Relaxed structures from a DFT study of the fcc Ir(111) / CsCl-type RuSi(110) junction

They can include metastable forms and reference structures, such as a clean host or a free molecule. Learned potentials proposed many of the starting structures, and made any amorphous part.

The stack (65 Ir, 35 Ru and 35 Si atoms), relaxed in r2SCAN under constraints:
135
Lattice="7.1652 0 0 2.4741 11.6725 0 0 0 33" pbc="T T F"
Ir 3.095 0.6 6.5
Ir 0.53 1.498 6.5
Ir 5.129 2.396 6.5
Ir 2.564 3.294 6.5
Ir 7.163 4.192 6.5
Ir 4.598 5.09 6.5
Ir 2.032 5.987 6.5
Ir 6.632 6.885 6.5
Ir 4.066 7.783 6.5
Ir 8.666 8.681 6.5
Ir 6.101 9.579 6.5
Ir 3.535 10.477 6.5
Ir 8.135 11.375 6.5
Ir 1.556 0.301 8.717
Ir 6.156 1.198 8.717
Ir 3.59 2.096 8.717
Ir 1.025 2.994 8.717
Ir 5.624 3.892 8.717
Ir 3.059 4.79 8.717
Ir 7.659 5.688 8.717
Ir 5.093 6.586 8.717
Ir 2.527 7.484 8.717
Ir 7.127 8.382 8.717
Ir 4.562 9.279 8.717
Ir 9.161 10.177 8.717
Ir 6.596 11.075 8.717
Ir 4.626 0.891 10.923
Ir 2.057 1.785 10.904
Ir 6.657 2.685 10.905
Ir 4.086 3.58 10.901
Ir 1.521 4.489 10.902
Ir 6.11 5.387 10.905
Ir 3.548 6.292 10.913
Ir 8.145 7.192 10.915
Ir 5.577 8.09 10.921
Ir 3.023 8.987 10.927
Ir 7.613 9.881 10.917
Ir 5.065 10.775 10.932
Ir 2.491 11.668 10.912
Ir 0.521 1.493 13.122
Ir 5.115 2.39 13.117
Ir 2.551 3.287 13.108
Ir 7.136 4.187 13.087
Ir 4.569 5.086 13.118
Ir 1.999 5.984 13.096
Ir 6.591 6.884 13.129
Ir 4.036 7.784 13.141
Ir 8.639 8.681 13.142
Ir 3.094 0.593 13.153
Ir 6.08 9.573 13.166
Ir 3.527 10.478 13.158
Ir 8.123 11.37 13.151
Ir 1.57 0.343 15.318
Ir 3.612 2.141 15.348
Ir 1.028 3.026 15.308
Ir 5.628 3.924 15.316
Ir 3.044 4.784 15.311
Ir 7.641 5.693 15.311
Ir 7.094 8.345 15.333
Ir 9.14 10.173 15.3
Ir 6.172 1.242 15.417
Ir 5.067 6.55 15.358
Ir 2.496 7.469 15.389
Ir 4.503 9.309 15.567
Ir 6.607 11.086 15.568
Si 0.694 1.823 17.406
Si 7.918 6.868 17.446
Si 5.504 0.196 17.516
Si 3.093 3.504 17.457
Si 5.521 5.186 17.48
Si 3.114 8.514 17.509
Ru 7.907 9.442 17.642
Si 5.544 10.193 17.598
Ru 3.064 0.934 17.676
Ru 5.462 2.628 17.677
Ru 7.901 4.348 17.675
Ru 3.167 6.084 17.659
Ru 5.56 7.785 17.664
Ru 3.18 10.959 17.651
Si 4.268 1.849 19.641
Si 6.687 3.515 19.603
Si 1.94 5.19 19.597
Si 4.35 6.86 19.632
Si 1.877 0.189 19.671
Ru 6.678 0.995 19.671
Ru 1.91 2.673 19.667
Ru 4.311 4.357 19.655
Ru 6.712 6.035 19.656
Ru 1.935 7.712 19.659
Si 6.74 8.52 19.669
Ru 4.34 9.36 19.718
Si 9.129 10.19 19.667
Ru 6.746 11.016 19.723
Si 5.48 0.192 21.714
Ru 3.091 1.021 21.744
Si 0.712 1.86 21.7
Ru 5.494 2.684 21.722
Si 3.104 3.522 21.685
Ru 7.889 4.355 21.721
Si 5.511 5.185 21.685
Ru 3.12 6.025 21.719
Si 7.907 6.847 21.699
Ru 5.526 7.684 21.739
Si 3.137 8.515 21.714
Ru 7.931 9.35 21.746
Si 5.545 10.189 21.721
Ru 3.162 11.027 21.748
Si 1.89 0.185 23.776
Ru 6.673 1.019 23.776
Si 4.291 1.853 23.776
Ru 1.908 2.686 23.776
Si 6.691 3.52 23.776
Ru 4.309 4.354 23.776
Si 1.927 5.188 23.776
Ru 6.71 6.021 23.776
Si 4.327 6.855 23.776
Ru 1.945 7.689 23.776
Si 6.728 8.523 23.776
Ru 4.346 9.356 23.776
Si 9.129 10.19 23.776
Ru 6.746 11.024 23.776
Si 5.473 0.185 25.844
Ru 3.09 1.019 25.844
Si 0.708 1.853 25.844
Ru 5.491 2.686 25.844
Si 3.109 3.52 25.844
Ru 7.892 4.354 25.844
Si 5.509 5.188 25.844
Ru 3.127 6.021 25.844
Si 7.91 6.855 25.844
Ru 5.528 7.689 25.844
Si 3.145 8.523 25.844
Ru 7.928 9.356 25.844
Si 5.546 10.19 25.844
Ru 3.164 11.024 25.844

The stack (64 Ir, 35 Ru and 35 Si atoms), relaxed in r2SCAN under constraints:
134
Lattice="7.1652 0 0 2.4741 11.6725 0 0 0 33" pbc="T T F"
Ir 3.095 0.6 6.5
Ir 0.53 1.498 6.5
Ir 5.129 2.396 6.5
Ir 2.564 3.294 6.5
Ir 7.163 4.192 6.5
Ir 4.598 5.09 6.5
Ir 2.032 5.987 6.5
Ir 6.632 6.885 6.5
Ir 4.066 7.783 6.5
Ir 8.666 8.681 6.5
Ir 6.101 9.579 6.5
Ir 3.535 10.477 6.5
Ir 8.135 11.375 6.5
Ir 1.556 0.301 8.717
Ir 6.156 1.198 8.717
Ir 3.59 2.096 8.717
Ir 1.025 2.994 8.717
Ir 5.624 3.892 8.717
Ir 3.059 4.79 8.717
Ir 7.659 5.688 8.717
Ir 5.093 6.586 8.717
Ir 2.527 7.484 8.717
Ir 7.127 8.382 8.717
Ir 4.562 9.279 8.717
Ir 9.161 10.177 8.717
Ir 6.596 11.075 8.717
Ir 4.62 0.895 10.909
Ir 2.045 1.796 10.903
Ir 6.644 2.695 10.921
Ir 4.079 3.594 10.917
Ir 1.507 4.501 10.914
Ir 6.121 5.388 10.922
Ir 3.544 6.288 10.908
Ir 8.164 7.186 10.926
Ir 5.59 8.082 10.91
Ir 3.035 8.976 10.918
Ir 7.63 9.87 10.901
Ir 5.072 10.772 10.901
Ir 2.493 11.666 10.903
Ir 3.089 0.572 13.117
Ir 0.49 1.484 13.133
Ir 5.09 2.377 13.104
Ir 2.517 3.288 13.115
Ir 7.14 4.183 13.14
Ir 4.575 5.096 13.138
Ir 6.619 6.888 13.142
Ir 4.06 7.776 13.141
Ir 8.663 8.686 13.144
Ir 6.107 9.594 13.124
Ir 3.543 10.486 13.109
Ir 8.101 11.36 13.134
Ir 2.007 5.986 13.157
Ir 1.577 0.333 15.293
Ir 3.576 2.121 15.26
Ir 3.004 4.734 15.31
Ir 5.096 6.6 15.279
Ir 7.159 8.466 15.307
Ir 4.591 9.36 15.344
Ir 9.201 10.199 15.29
Ir 6.065 1.125 15.358
Ir 0.976 2.951 15.356
Ir 5.581 3.887 15.406
Ir 7.623 5.735 15.543
Ir 2.568 7.498 15.553
Si 6.36 9.998 16.994
Si 1.547 1.579 17.442
Si 3.944 3.294 17.399
Ru 3.992 0.729 17.526
Si 6.285 4.937 17.497
Si 3.988 8.282 17.483
Si 8.774 11.546 17.452
Ru 6.351 2.516 17.634
Ru 1.557 4.198 17.632
Ru 3.899 5.842 17.604
Si 1.535 6.606 17.58
Ru 6.339 7.36 17.632
Ru 8.682 9.038 17.64
Ru 3.982 10.701 17.639
Si 5.112 1.563 19.533
Si 5.208 11.56 19.532
Ru 0.324 0.751 19.598
Ru 2.722 2.388 19.562
Si 7.522 3.254 19.609
Ru 5.084 4.1 19.625
Si 2.738 4.912 19.632
Si 5.12 6.587 19.633
Si 7.492 8.275 19.628
Si 2.756 9.917 19.6
Ru 7.492 5.748 19.69
Ru 2.723 7.411 19.677
Ru 5.131 9.052 19.67
Ru 7.563 10.758 19.658
Si 1.514 1.567 21.642
Si 8.742 11.584 21.638
Ru 3.882 0.758 21.678
Ru 6.29 2.414 21.674
Si 3.911 3.235 21.656
Ru 1.536 4.059 21.682
Si 6.296 4.906 21.677
Ru 3.918 5.742 21.704
Si 1.539 6.585 21.681
Ru 6.324 7.411 21.719
Si 3.954 8.262 21.668
Ru 8.726 9.08 21.709
Si 6.346 9.926 21.661
Ru 3.96 10.757 21.689
Ru 0.307 0.745 23.735
Si 5.09 1.578 23.735
Ru 2.708 2.412 23.735
Si 7.491 3.246 23.735
Ru 5.108 4.08 23.735
Si 2.726 4.913 23.735
Ru 7.509 5.747 23.735
Si 5.127 6.581 23.735
Ru 2.745 7.415 23.735
Si 7.527 8.248 23.735
Ru 5.145 9.082 23.735
Si 2.763 9.916 23.735
Ru 7.546 10.75 23.735
Si 5.164 11.583 23.735
Ru 3.89 0.745 25.804
Si 1.508 1.578 25.804
Ru 6.29 2.412 25.804
Si 3.908 3.246 25.804
Ru 1.526 4.08 25.804
Si 6.309 4.913 25.804
Ru 3.926 5.747 25.804
Si 1.544 6.581 25.804
Ru 6.327 7.415 25.804
Si 3.945 8.248 25.804
Ru 8.728 9.082 25.804
Si 6.346 9.916 25.804
Ru 3.963 10.75 25.804
Si 8.746 11.583 25.804

The stack (64 Ir, 35 Ru and 35 Si atoms), relaxed in r2SCAN under constraints:
134
Lattice="7.1652 0 0 2.4741 11.6725 0 0 0 33" pbc="T T F"
Ir 3.095 0.6 6.5
Ir 0.53 1.498 6.5
Ir 5.129 2.396 6.5
Ir 2.564 3.294 6.5
Ir 7.163 4.192 6.5
Ir 4.598 5.09 6.5
Ir 2.032 5.987 6.5
Ir 6.632 6.885 6.5
Ir 4.066 7.783 6.5
Ir 8.666 8.681 6.5
Ir 6.101 9.579 6.5
Ir 3.535 10.477 6.5
Ir 8.135 11.375 6.5
Ir 1.556 0.301 8.717
Ir 6.156 1.198 8.717
Ir 3.59 2.096 8.717
Ir 1.025 2.994 8.717
Ir 5.624 3.892 8.717
Ir 3.059 4.79 8.717
Ir 7.659 5.688 8.717
Ir 5.093 6.586 8.717
Ir 2.527 7.484 8.717
Ir 7.127 8.382 8.717
Ir 4.562 9.279 8.717
Ir 9.161 10.177 8.717
Ir 6.596 11.075 8.717
Ir 0.008 0 10.896
Ir 4.611 0.902 10.906
Ir 2.036 1.801 10.904
Ir 6.638 2.71 10.918
Ir 4.082 3.604 10.921
Ir 1.507 4.504 10.923
Ir 6.123 5.397 10.934
Ir 3.555 6.287 10.916
Ir 8.162 7.178 10.935
Ir 5.592 8.071 10.907
Ir 3.031 8.972 10.904
Ir 7.625 9.862 10.897
Ir 5.061 10.769 10.9
Ir 3.065 0.599 13.081
Ir 0.478 1.494 13.11
Ir 5.095 2.401 13.119
Ir 2.522 3.291 13.118
Ir 8.672 8.663 13.138
Ir 6.094 9.54 13.112
Ir 3.518 10.465 13.082
Ir 8.116 11.36 13.105
Ir 7.121 4.218 13.176
Ir 4.588 5.112 13.176
Ir 2.041 5.991 13.166
Ir 6.604 6.88 13.2
Ir 4.073 7.758 13.153
Ir 1.539 0.306 15.286
Ir 6.125 1.181 15.342
Ir 3.56 2.099 15.323
Ir 0.99 2.948 15.328
Ir 3 4.754 15.277
Ir 7.157 8.44 15.327
Ir 4.598 9.332 15.289
Ir 9.183 10.227 15.298
Ir 6.584 11.08 15.289
Ir 5.548 3.929 15.464
Ir 7.639 5.718 15.504
Ir 2.617 7.479 15.456
Si 4.172 8.167 17.347
Si 1.716 1.541 17.422
Si 4.087 3.224 17.436
Si 6.529 9.836 17.414
Si 6.461 4.907 17.483
Ru 4.096 5.711 17.545
Si 1.735 6.537 17.503
Si 8.954 11.527 17.462
Ru 4.124 0.757 17.621
Ru 6.521 2.477 17.628
Ru 1.689 4.124 17.603
Ru 6.522 7.319 17.645
Ru 8.907 8.966 17.626
Ru 4.168 10.674 17.645
Ru 0.51 0.719 19.605
Si 5.308 1.552 19.575
Ru 2.899 2.403 19.606
Si 7.705 3.215 19.619
Ru 5.294 4.07 19.634
Si 2.944 4.895 19.564
Si 5.31 6.55 19.603
Ru 2.952 7.36 19.642
Si 7.7 8.199 19.591
Ru 5.349 9.034 19.639
Si 2.954 9.864 19.57
Ru 7.752 10.711 19.606
Si 5.375 11.549 19.552
Ru 7.706 5.701 19.679
Si 1.707 1.542 21.644
Si 6.541 9.882 21.64
Si 8.945 11.546 21.635
Ru 4.085 0.714 21.666
Ru 6.48 2.38 21.676
Si 4.097 3.212 21.651
Ru 1.725 4.037 21.697
Si 6.501 4.88 21.666
Ru 4.123 5.712 21.696
Si 1.748 6.547 21.658
Ru 6.528 7.381 21.7
Si 4.148 8.219 21.653
Ru 8.93 9.047 21.679
Ru 4.159 10.721 21.676
Ru 0.504 0.712 23.723
Si 5.287 1.545 23.723
Ru 2.905 2.379 23.723
Si 7.688 3.213 23.723
Ru 5.305 4.047 23.723
Si 2.923 4.88 23.723
Ru 7.706 5.714 23.723
Si 5.324 6.548 23.723
Ru 2.942 7.382 23.723
Si 7.724 8.215 23.723
Ru 5.342 9.049 23.723
Si 2.96 9.883 23.723
Ru 7.743 10.717 23.723
Si 5.361 11.55 23.723
Ru 4.087 0.712 25.792
Si 1.704 1.545 25.792
Ru 6.487 2.379 25.792
Si 4.105 3.213 25.792
Ru 1.723 4.047 25.792
Si 6.506 4.88 25.792
Ru 4.123 5.714 25.792
Si 1.741 6.548 25.792
Ru 6.524 7.382 25.792
Si 4.142 8.215 25.792
Ru 8.925 9.049 25.792
Si 6.542 9.883 25.792
Ru 4.16 10.717 25.792
Si 8.943 11.55 25.792

One of the parted halves (65 Ir atoms), relaxed in r2SCAN with the first 26 atoms held:
65
Lattice="7.1652 0 0 2.4741 11.6725 0 0 0 33" pbc="T T F"
Ir 3.095 0.6 6.5
Ir 0.53 1.498 6.5
Ir 5.129 2.396 6.5
Ir 2.564 3.294 6.5
Ir 7.163 4.192 6.5
Ir 4.598 5.09 6.5
Ir 2.032 5.987 6.5
Ir 6.632 6.885 6.5
Ir 4.066 7.783 6.5
Ir 8.666 8.681 6.5
Ir 6.101 9.579 6.5
Ir 3.535 10.477 6.5
Ir 8.135 11.375 6.5
Ir 1.556 0.301 8.717
Ir 6.156 1.198 8.717
Ir 3.59 2.096 8.717
Ir 1.025 2.994 8.717
Ir 5.624 3.892 8.717
Ir 3.059 4.79 8.717
Ir 7.659 5.688 8.717
Ir 5.093 6.586 8.717
Ir 2.527 7.484 8.717
Ir 7.127 8.382 8.717
Ir 4.562 9.279 8.717
Ir 9.161 10.177 8.717
Ir 6.596 11.075 8.717
Ir 0.017 0.001 10.923
Ir 4.617 0.899 10.923
Ir 2.052 1.797 10.923
Ir 6.651 2.695 10.923
Ir 4.086 3.593 10.923
Ir 1.52 4.491 10.923
Ir 6.12 5.388 10.923
Ir 3.554 6.286 10.923
Ir 8.154 7.184 10.923
Ir 5.588 8.082 10.923
Ir 3.023 8.98 10.923
Ir 7.622 9.878 10.923
Ir 5.057 10.776 10.923
Ir 3.08 0.6 13.138
Ir 0.514 1.498 13.138
Ir 5.114 2.396 13.137
Ir 2.548 3.294 13.137
Ir 7.148 4.191 13.138
Ir 4.583 5.089 13.138
Ir 2.017 5.987 13.138
Ir 6.617 6.885 13.138
Ir 4.051 7.783 13.137
Ir 8.651 8.681 13.137
Ir 6.085 9.579 13.137
Ir 3.52 10.477 13.138
Ir 8.12 11.374 13.138
Ir 1.542 0.298 15.306
Ir 6.141 1.196 15.306
Ir 3.576 2.093 15.306
Ir 1.01 2.992 15.306
Ir 5.61 3.889 15.306
Ir 3.045 4.787 15.306
Ir 7.644 5.685 15.306
Ir 5.079 6.583 15.306
Ir 2.513 7.481 15.306
Ir 7.113 8.38 15.306
Ir 4.547 9.277 15.306
Ir 9.147 10.174 15.306
Ir 6.581 11.072 15.306

One of the parted halves (35 Ru and 35 Si atoms), relaxed in r2SCAN with the first 28 atoms held:
70
Lattice="7.1652 0 0 2.4741 11.6725 0 0 0 33" pbc="T T F"
Si 1.89 0.185 23.776
Ru 6.673 1.019 23.776
Si 4.291 1.853 23.776
Ru 1.908 2.686 23.776
Si 6.691 3.52 23.776
Ru 4.309 4.354 23.776
Si 1.927 5.188 23.776
Ru 6.71 6.021 23.776
Si 4.327 6.855 23.776
Ru 1.945 7.689 23.776
Si 6.728 8.523 23.776
Ru 4.346 9.356 23.776
Si 9.129 10.19 23.776
Ru 6.746 11.024 23.776
Si 5.473 0.185 25.844
Ru 3.09 1.019 25.844
Si 0.708 1.853 25.844
Ru 5.491 2.686 25.844
Si 3.109 3.52 25.844
Ru 7.892 4.354 25.844
Si 5.509 5.188 25.844
Ru 3.127 6.021 25.844
Si 7.91 6.855 25.844
Ru 5.528 7.689 25.844
Si 3.145 8.523 25.844
Ru 7.928 9.356 25.844
Si 5.546 10.19 25.844
Ru 3.164 11.024 25.844
Si 5.472 0.186 17.534
Si 0.708 1.854 17.534
Si 3.109 3.521 17.534
Si 5.509 5.187 17.534
Si 7.912 6.856 17.533
Si 3.145 8.523 17.533
Si 5.545 10.191 17.534
Ru 3.09 1.02 17.661
Ru 5.491 2.686 17.661
Ru 7.892 4.355 17.66
Ru 3.128 6.022 17.661
Ru 5.529 7.688 17.659
Ru 7.928 9.357 17.66
Ru 3.163 11.025 17.66
Si 1.889 0.186 19.593
Si 4.29 1.853 19.594
Si 6.691 3.521 19.594
Si 1.927 5.188 19.593
Si 4.328 6.855 19.593
Si 6.728 8.523 19.593
Si 9.128 10.19 19.593
Ru 6.673 1.019 19.696
Ru 1.908 2.687 19.695
Ru 4.309 4.354 19.696
Ru 6.71 6.022 19.696
Ru 1.945 7.69 19.695
Ru 4.346 9.356 19.695
Ru 6.746 11.024 19.695
Si 5.473 0.185 21.71
Ru 3.09 1.019 21.729
Si 0.708 1.853 21.709
Ru 5.491 2.686 21.729
Si 3.109 3.52 21.709
Ru 7.892 4.354 21.729
Si 5.51 5.188 21.709
Ru 3.127 6.021 21.729
Si 7.91 6.855 21.71
Ru 5.528 7.689 21.729
Si 3.146 8.523 21.709
Ru 7.928 9.357 21.729
Si 5.546 10.19 21.709
Ru 3.164 11.024 21.729
